Relaxed crystal structures

LuNi2Sn (Fm-3m), relaxed in PBE:
{"group": "Fm-3m", "cell": {"a": 6.41}, "sites": [["Lu", "4a", 0, 0, 0], ["Ni", "8c", 0.25, 0.25, 0.25], ["Sn", "4b", 0.5, 0.5, 0.5]]}

LuNi2Si2 (I4/mmm), relaxed in PBE:
{"group": "I4/mmm", "cell": {"a": 3.917, "c": 9.509}, "sites": [["Lu", "2a", 0, 0, 0], ["Ni", "4d", 0, 0.5, 0.25], ["Si", "4e", 0, 0, 0.3751]]}

Lu2Ni3B6 (Cmmm), relaxed in PBE:
{"group": "Cmmm", "cell": {"a": 7.632, "b": 8.592, "c": 3.425}, "sites": [["Lu", "4i", 0, 0.2763, 0], ["Ni", "4g", 0.2274, 0, 0], ["Ni", "2d", 0, 0, 0.5], ["B", "8q", 0.2339, 0.1509, 0.5], ["B", "4h", 0.3877, 0, 0.5]]}

LuNi2Al3 (P6/mmm), relaxed in PBE:
{"group": "P6/mmm", "cell": {"a": 8.944, "c": 4.054}, "sites": [["Lu", "1a", 0, 0, 0], ["Lu", "2d", "1/3", "2/3", 0.5], ["Ni", "6l", 0.1816, 0.3632, 0], ["Al", "3f", 0.5, 0, 0], ["Al", "6k", 0.2978, 0, 0.5]]}

LuSc2Ni4Sb3 (P3m1), relaxed in PBE:
{"group": "P3m1", "cell": {"a": 4.376, "c": 11.005}, "sites": [["Lu", "1a", 0, 0, 0], ["Sc", "1c", "2/3", "1/3", 0.3576], ["Sc", "1b", "1/3", "2/3", 0.6728], ["Ni", "1a", 0, 0, 0.2668], ["Ni", "1c", "2/3", "1/3", 0.5925], ["Ni", "1b", "1/3", "2/3", 0.9078], ["Ni", "1c", "2/3", "1/3", 0.1338], ["Sb", "1a", 0, 0, 0.5109], ["Sb", "1c", "2/3", "1/3", 0.8317], ["Sb", "1b", "1/3", "2/3", 0.1753]]}

Sc3Ni4Sb3 (P3m1), relaxed in PBE:
{"group": "P3m1", "cell": {"a": 4.358, "c": 10.75}, "sites": [["Sc", "1a", 0, 0, 0], ["Sc", "1c", "2/3", "1/3", 0.3507], ["Sc", "1b", "1/3", "2/3", 0.6749], ["Ni", "1a", 0, 0, 0.2606], ["Ni", "1c", "2/3", "1/3", 0.5925], ["Ni", "1b", "1/3", "2/3", 0.9199], ["Ni", "1c", "2/3", "1/3", 0.1109], ["Sb", "1a", 0, 0, 0.5099], ["Sb", "1c", "2/3", "1/3", 0.8385], ["Sb", "1b", "1/3", "2/3", 0.1751]]}

Lu2Ni3Si5 (Ibam), relaxed in PBE:
{"group": "Ibam", "cell": {"a": 9.57, "b": 10.957, "c": 5.604}, "sites": [["Lu", "8j", 0.2651, 0.3681, 0], ["Ni", "8j", 0.1138, 0.1351, 0], ["Ni", "4b", 0.5, 0, 0.25], ["Si", "4a", 0, 0, 0.25], ["Si", "8g", 0, 0.2675, 0.25], ["Si", "8j", 0.3457, 0.1064, 0]]}

Lu2Ni3AlSi4 (Ibam), relaxed in PBE:
{"group": "Ibam", "cell": {"a": 9.742, "b": 10.987, "c": 5.615}, "sites": [["Lu", "8j", 0.2585, 0.367, 0], ["Ni", "8j", 0.1241, 0.1405, 0], ["Ni", "4b", 0.5, 0, 0.25], ["Al", "4a", 0, 0, 0.25], ["Si", "8g", 0, 0.2614, 0.25], ["Si", "8j", 0.3493, 0.1061, 0]]}

CaLuNi3Si5 (Ima2), relaxed in PBE:
{"group": "Ima2", "cell": {"a": 5.602, "b": 9.688, "c": 11.076}, "sites": [["Lu", "4b", 0.25, 0.2633, 0.368], ["Ca", "4b", 0.25, 0.7367, 0.6314], ["Ni", "4b", 0.25, 0.1141, 0.1333], ["Ni", "4b", 0.25, 0.8837, 0.8655], ["Ni", "4a", 0, 0, 0.4997], ["Si", "4a", 0, 0, -0.0026], ["Si", "4a", 0, 0, 0.2664], ["Si", "4a", 0, 0, 0.7354], ["Si", "4b", 0.25, 0.3473, 0.1061], ["Si", "4b", 0.25, 0.652, 0.8936]]}

LuNi2Al5 (Immm), relaxed in PBE:
{"group": "Immm", "cell": {"a": 7.184, "b": 9.32, "c": 3.86}, "sites": [["Lu", "2a", 0, 0, 0], ["Ni", "4h", 0, 0.2493, 0.5], ["Al", "2b", 0, 0.5, 0.5], ["Al", "8n", 0.189, 0.3431, 0]]}

Lu2Ni3ZnSi4 (Ibam), relaxed in PBE:
{"group": "Ibam", "cell": {"a": 9.565, "b": 11.169, "c": 5.614}, "sites": [["Lu", "8j", 0.2635, 0.3646, 0], ["Ni", "8j", 0.116, 0.1468, 0], ["Ni", "4b", 0.5, 0, 0.25], ["Zn", "4a", 0, 0, 0.25], ["Si", "8g", 0, 0.2722, 0.25], ["Si", "8j", 0.3428, 0.1022, 0]]}

SrLuNi3Si5 (Ima2), relaxed in PBE:
{"group": "Ima2", "cell": {"a": 5.663, "b": 9.745, "c": 11.269}, "sites": [["Lu", "4b", 0.25, 0.2615, 0.368], ["Sr", "4b", 0.25, 0.7371, 0.6293], ["Ni", "4b", 0.25, 0.1121, 0.1312], ["Ni", "4b", 0.25, 0.8832, 0.8648], ["Ni", "4a", 0, 0, 0.4972], ["Si", "4a", 0, 0, -0.0071], ["Si", "4a", 0, 0, 0.2661], ["Si", "4a", 0, 0, 0.7381], ["Si", "4b", 0.25, 0.3506, 0.1056], ["Si", "4b", 0.25, 0.649, 0.8909]]}
